Relaxed structures: amorphous Ti70Al30

A learned potential made each cell by melting and quenching, and DFT then relaxed it at 0 K.

A cell of the glass, with its volume free (30 Al and 70 Ti atoms), relaxed in r2SCAN:
100
Lattice="11.8864 0 0 0 11.8864 0 0 0 11.8864" pbc="T T T"
Ti 7.043 10.982 0.019
Ti 3.896 7.195 0.267
Ti 3.558 2.192 0.385
Ti 6.315 1.548 0.585
Ti 4.228 10.861 0.883
Ti 8.643 6.316 1.125
Al 1.737 0.311 1.228
Ti 6.169 8.748 1.164
Ti 1.784 9.438 1.156
Ti 8.3 3.445 1.398
Ti 11.071 10.807 1.641
Ti 0.873 4.494 1.719
Ti 11.017 7.677 1.731
Ti 11.115 2.02 1.791
Ti 5.929 6.227 1.809
Ti 8.578 0.432 1.897
Ti 3.512 4.943 2.177
Al 8.639 9.469 2.316
Al 1.766 7.029 2.401
Ti 5.707 3.562 2.518
Al 4.409 1.171 2.654
Al 10.313 4.917 2.847
Ti 6.045 10.896 2.809
Ti 2.088 2.464 2.936
Ti 4.236 8.335 2.893
Ti 3.009 10.867 3.37
Al 0.648 0.22 3.666
Ti 6.85 1.636 3.657
Al 7.675 5.192 3.688
Ti 0.67 9.342 3.735
Ti 9.242 7.298 3.911
Ti 6.745 8.06 4.038
Ti 9.972 0.358 4.21
Ti 8.957 2.897 4.32
Al 4.933 5.817 4.298
Ti 11.617 2.837 4.355
Al 11.793 6.762 4.37
Ti 1.836 4.76 4.557
Ti 7.604 10.916 4.642
Al 4.046 3.229 4.657
Ti 10.033 9.594 4.769
Ti 2.668 7.583 4.984
Al 5.114 9.913 5.213
Ti 4.827 0.736 5.356
Ti 1.923 1.459 5.708
Ti 6.439 3.807 5.737
Ti 10.149 4.821 5.728
Ti 2.578 10.509 5.912
Al 7.703 1.427 6.187
Ti 5.11 7.561 6.336
Al 11.762 11.402 6.254
Ti 7.567 6.096 6.446
Al 0.411 8.821 6.482
Al 10.096 7.397 6.609
Ti 10.305 1.888 6.72
Ti 3.75 5.545 6.739
Ti 7.612 8.789 6.655
Ti 0.938 6.039 6.826
Al 0.446 3.517 6.907
Al 9.147 11.123 6.89
Ti 3.191 3.268 7.22
Al 6.463 11.339 7.273
Al 2.669 8.086 7.629
Al 3.594 0.592 7.819
Al 5.79 2.221 7.783
Ti 8.375 3.677 7.835
Ti 4.387 9.945 8.069
Ti 10.599 5.376 8.393
Ti 1.37 10.642 8.484
Ti 1.312 1.614 8.708
Ti 5.926 4.975 8.707
Ti 10.332 9.354 8.671
Ti 5.783 7.759 8.785
Ti 10.778 0.271 8.871
Ti 8.445 7.156 8.893
Ti 8.235 0.854 8.962
Ti 0.463 7.451 9.014
Al 1.315 4.54 9.25
Ti 7.602 9.953 9.345
Al 10.689 2.89 9.387
Ti 3.419 6.318 9.502
Ti 3.907 2.941 9.729
Ti 5.597 0.212 9.805
Al 6.762 2.747 10.101
Ti 2.374 8.923 10.305
Ti 3.028 11.741 10.44
Ti 8.48 4.716 10.538
Al 5.043 9.491 10.681
Al 10.397 6.788 10.825
Ti 0.37 11.696 10.908
Al 9.606 11.046 11.023
Al 6.529 6.748 11.081
Al 11.598 9.094 11.236
Ti 0.824 2.56 11.4
Ti 9.306 1.814 11.464
Al 2.771 4.584 11.503
Ti 8.614 8.618 11.521
Ti 1.185 6.667 11.563
Ti 5.44 4.341 11.757
Ti 10.682 4.298 11.883

A cell of the glass, with its volume free (30 Al and 70 Ti atoms), relaxed in r2SCAN:
100
Lattice="11.9014 0 0 0 11.9014 0 0 0 11.9014" pbc="T T T"
Ti 1.633 10.696 0.284
Al 7.76 0.766 0.441
Ti 5.071 5.271 0.356
Al 3.239 8.277 0.454
Al 11.076 9.264 0.573
Ti 0.758 1.536 0.68
Ti 10.16 2.457 0.714
Al 9.74 5.096 0.683
Al 2.762 3.442 0.806
Ti 5.166 1.94 1.043
Al 0.002 6.842 1.103
Ti 6.599 8.817 1.513
Al 8.952 10.331 1.704
Ti 9.204 7.528 1.8
Ti 2.934 0.456 1.885
Ti 2.441 5.948 1.885
Ti 7.222 5.238 2.002
Ti 0.201 4.248 2.129
Al 4.116 9.867 2.242
Ti 11.575 11.294 2.244
Ti 6.197 11.507 2.25
Ti 1.398 9.075 2.378
Ti 4.915 7.001 2.471
Ti 7.064 2.496 2.825
Al 9.111 0.723 2.871
Al 4.666 4.256 2.914
Ti 9.425 3.797 3.076
Al 11.519 1.913 3.383
Ti 2.299 2.85 3.713
Al 0.478 6.73 3.66
Al 7.348 7.272 3.735
Ti 10.674 8.815 3.709
Ti 4.781 1.336 3.802
Al 3.21 8.17 4.197
Al 1.36 0.081 4.256
Ti 8.416 9.64 4.254
Ti 9.788 6.18 4.434
Ti 5.786 9.326 4.406
Ti 7.264 4.688 4.619
Ti 2.596 5.483 4.702
Ti 3.625 10.836 4.699
Ti 7.054 11.796 4.767
Ti 11.745 4.157 4.94
Ti 10.62 11.375 4.976
Ti 0.887 9.3 5.132
Ti 9.408 2.172 5.212
Ti 5.131 6.611 5.249
Ti 4.481 3.587 5.493
Al 6.801 2.316 5.872
Al 3.068 1.3 5.996
Ti 0.127 1.729 6.249
Ti 11.884 6.568 6.291
Ti 8.047 7.177 6.375
Ti 2.033 3.686 6.64
Ti 10.019 9.251 6.645
Ti 9.251 4.541 6.709
Al 2.589 7.566 6.711
Ti 8.55 0.219 6.805
Al 7.155 9.764 6.778
Ti 4.271 9.6 6.863
Ti 5.515 0.232 7.003
Ti 1.829 10.996 6.989
Al 6.295 4.969 7.067
Al 3.741 5.39 7.486
Ti 5.579 7.55 7.918
Ti 11.146 11.601 7.924
Al 9.901 2.216 8.002
Ti 4.429 2.625 8.135
Al 11.79 4.024 8.11
Ti 0.594 8.715 8.086
Ti 10.418 6.735 8.306
Ti 1.775 1.473 8.419
Ti 7.255 2.899 8.505
Ti 1.305 6.181 8.843
Al 7.892 5.718 8.931
Ti 8.23 8.387 8.923
Al 3.761 11.516 8.964
Al 5.952 10.085 9.127
Ti 8.54 11.337 9.178
Ti 3.255 8.669 9.423
Ti 5.254 5.493 9.632
Ti 2.522 3.813 9.671
Al 10.535 9.55 9.768
Ti 1.126 11.018 9.827
Ti 9.808 4.239 9.94
Ti 6.078 0.844 10.033
Ti 11.614 1.923 10.09
Al 8.868 1.807 10.335
Al 4.988 3.134 10.625
Ti 10.231 7.041 10.841
Ti 0.966 8.174 10.792
Ti 5.522 7.978 10.901
Ti 3.092 1.126 11.04
Al 2.903 6.17 10.962
Ti 0.38 4.745 11.237
Ti 7.843 9.712 11.238
Ti 7.449 3.703 11.576
Ti 7.58 6.684 11.607
Ti 4.768 10.72 11.625
Ti 10.439 11.788 11.595

A cell of the glass, with its volume free (30 Al and 70 Ti atoms), relaxed in r2SCAN:
100
Lattice="11.907 0 0 0 11.907 0 0 0 11.907" pbc="T T T"
Ti 4.11 2.242 0.206
Ti 0.026 4.841 0.229
Ti 4.828 5.143 0.176
Ti 6.198 10.093 0.273
Ti 8.545 9.125 0.415
Ti 11.377 7.644 0.708
Ti 10.703 10.512 0.904
Ti 1.972 9.15 1.043
Ti 6.662 2.906 1.117
Al 2.55 4.052 1.176
Ti 8.58 0.719 1.323
Ti 8.815 6.479 1.302
Al 3.993 7.408 1.288
Ti 9.492 3.491 1.427
Ti 11.496 0.962 1.856
Ti 5.367 0.7 2.101
Ti 2.545 0.908 2.214
Ti 6.414 8.131 2.248
Ti 4.367 10.147 2.187
Al 6.656 5.29 2.321
Al 0.284 3.412 2.541
Ti 1.743 6.083 2.455
Al 10.927 5.734 2.707
Ti 7.435 10.631 2.811
Ti 4.645 3.387 2.866
Al 9.585 8.684 2.893
Ti 0.784 10.568 3.044
Ti 2.84 8.443 3.514
Ti 7.412 2.151 3.644
Ti 0.208 7.906 3.733
Al 10.04 11.415 3.653
Ti 4.588 6.332 3.752
Al 8.902 4.686 3.986
Ti 10.353 2.24 4.321
Ti 7.378 7.131 4.342
Ti 0.882 1.056 4.458
Ti 2.003 3.641 4.476
Al 3.096 10.984 4.515
Al 3.736 1.577 4.704
Al 5.764 11.694 4.66
Al 6.37 4.467 4.898
Ti 5.287 9.061 5.026
Al 2.186 6.324 5.141
Ti 11.621 4.876 5.194
Ti 9.885 7.072 5.156
Ti 8.474 9.598 5.198
Ti 11.487 9.608 5.528
Ti 8.254 0.39 5.59
Ti 3.937 4.254 5.617
Ti 5.967 2.031 6.242
Ti 8.702 2.953 6.249
Ti 10.822 0.221 6.347
Ti 2.432 8.937 6.258
Ti 8.014 5.622 6.633
Ti 4.686 6.614 6.577
Al 0.099 2.645 6.716
Al 1.543 11.515 6.732
Al 0.25 7.108 6.761
Al 7.075 8.078 6.915
Ti 4.226 11.684 7.006
Al 6.685 10.674 7.095
Ti 2.903 2.343 7.237
Ti 1.933 4.993 7.525
Ti 5.363 4.221 7.709
Ti 10.413 4.995 7.783
Ti 9.351 10.459 7.825
Ti 9.644 7.723 7.875
Al 4.707 8.949 7.908
Ti 0.194 9.492 8.061
Ti 7.191 1.045 8.554
Ti 9.973 1.684 8.686
Ti 7.968 3.756 8.701
Al 2.347 7.686 8.692
Ti 6.66 6.251 9.027
Ti 1.35 1.105 9.148
Ti 2.666 10.482 9.072
Ti 0.348 3.552 9.287
Al 4.132 1.196 9.404
Al 4.114 5.91 9.453
Ti 7.472 8.975 9.534
Ti 11.853 6.455 9.627
Al 5.388 10.794 9.558
Al 11.255 11.35 9.709
Ti 5.674 3.343 10.12
Ti 2.791 3.683 10.121
Ti 10.223 8.96 10.232
Ti 9.084 6.648 10.262
Al 10.019 4.118 10.514
Al 8.635 11.371 10.566
Ti 0.98 8.936 10.679
Ti 4.257 8.539 10.751
Ti 8.3 2.145 10.868
Al 6.16 0.752 11.299
Ti 2.16 6.439 11.297
Ti 10.665 1.543 11.406
Al 7.543 4.791 11.385
Al 6.651 7.298 11.564
Ti 3.649 11.369 11.692
Al 1.274 2.246 11.826
Ti 1.036 11.538 11.787

A cell of the glass, with its volume free (30 Al and 70 Ti atoms), relaxed in r2SCAN:
100
Lattice="11.8927 0 0 0 11.8927 0 0 0 11.8927" pbc="T T T"
Al 1.984 9.675 0.31
Al 3.62 11.858 0.519
Ti 7.551 7.389 0.615
Ti 3.228 7.003 0.749
Ti 11.007 10.377 0.684
Ti 5.307 2.45 0.775
Al 0.551 5.631 1.014
Ti 9.823 4.816 1.093
Ti 8.24 10.054 1.117
Ti 10.392 1.315 1.288
Ti 2.86 3.813 1.328
Ti 7.857 2.906 1.44
Ti 5.335 5.413 1.458
Ti 10.426 7.875 1.527
Ti 1.754 1.3 1.832
Ti 5.958 11.45 1.784
Ti 1.264 7.971 2.231
Al 5.806 8.509 2.224
Al 0.088 3.405 2.295
Ti 7.687 5.138 2.677
Ti 8.214 0.515 2.814
Ti 3.674 10.245 2.811
Ti 0.872 10.583 2.775
Al 4.319 1.461 3.102
Al 3.769 7.442 3.302
Al 9.971 10.408 3.326
Ti 9.513 2.924 3.496
Ti 10.891 5.733 3.488
Ti 8.724 7.568 3.453
Ti 1.863 5.562 3.582
Ti 11.467 0.971 3.804
Ti 7.401 10.014 3.802
Ti 4.401 4.49 3.921
Al 2.206 2.775 4.026
Ti 6.636 2.815 4.187
Al 11.428 8.405 4.248
Ti 6.321 6.701 4.373
Al 2.355 0.162 4.561
Ti 5.939 0.031 4.892
Al 0.007 3.708 4.852
Ti 2.182 9.149 4.878
Ti 5.116 9.086 5.084
Al 8.588 4.766 5.265
Ti 11.813 10.948 5.338
Ti 8.803 0.027 5.644
Al 3.786 6.622 5.698
Ti 4.272 2.205 5.836
Al 1.077 6.75 5.908
Al 10.238 6.758 5.886
Ti 9.027 9.072 5.87
Al 10.195 2.258 6.179
Ti 2.43 4.304 6.198
Ti 5.835 4.728 6.278
Ti 1.005 1.796 6.533
Ti 4.041 11.038 6.592
Ti 7.625 2.694 6.831
Al 7.823 6.725 6.879
Ti 11.686 8.929 7.064
Al 6.875 10.247 7.097
Ti 11.38 4.693 7.229
Al 1.519 11.019 7.435
Ti 2.776 8.633 7.515
Ti 5.887 0.854 7.643
Ti 5.449 7.657 7.559
Al 10.941 11.881 7.682
Al 3.219 1.211 8.176
Al 4.655 3.3 8.369
Al 9.357 9.981 8.407
Ti 8.394 0.786 8.527
Ti 3.701 5.857 8.451
Ti 10.208 7.321 8.502
Al 1.016 6.632 8.603
Ti 8.918 4.594 8.652
Ti 10.723 2.495 8.792
Ti 1.7 3.628 8.763
Ti 6.446 5.398 8.949
Ti 4.952 9.796 9.021
Al 0.921 0.982 9.329
Ti 7.576 7.944 9.347
Ti 0.199 10.039 9.793
Ti 2.886 10.903 9.8
Ti 6.893 2.691 9.918
Ti 11.301 4.906 10.011
Ti 2.894 8.144 10.15
Ti 7.327 10.529 10.213
Ti 5.297 0.456 10.38
Ti 10.122 0.075 10.481
Ti 5.235 7.06 10.598
Ti 2.163 5.377 10.78
Al 9.621 9.017 10.822
Ti 3.031 2.104 10.91
Ti 4.67 4.362 10.884
Al 9.419 6.489 10.861
Al 9.436 2.931 11.048
Ti 0.212 7.62 11.121
Ti 0.462 2.94 11.463
Ti 7.374 4.861 11.476
Ti 4.957 9.577 11.695
Ti 0.76 0.168 11.755
Al 7.759 0.708 11.87
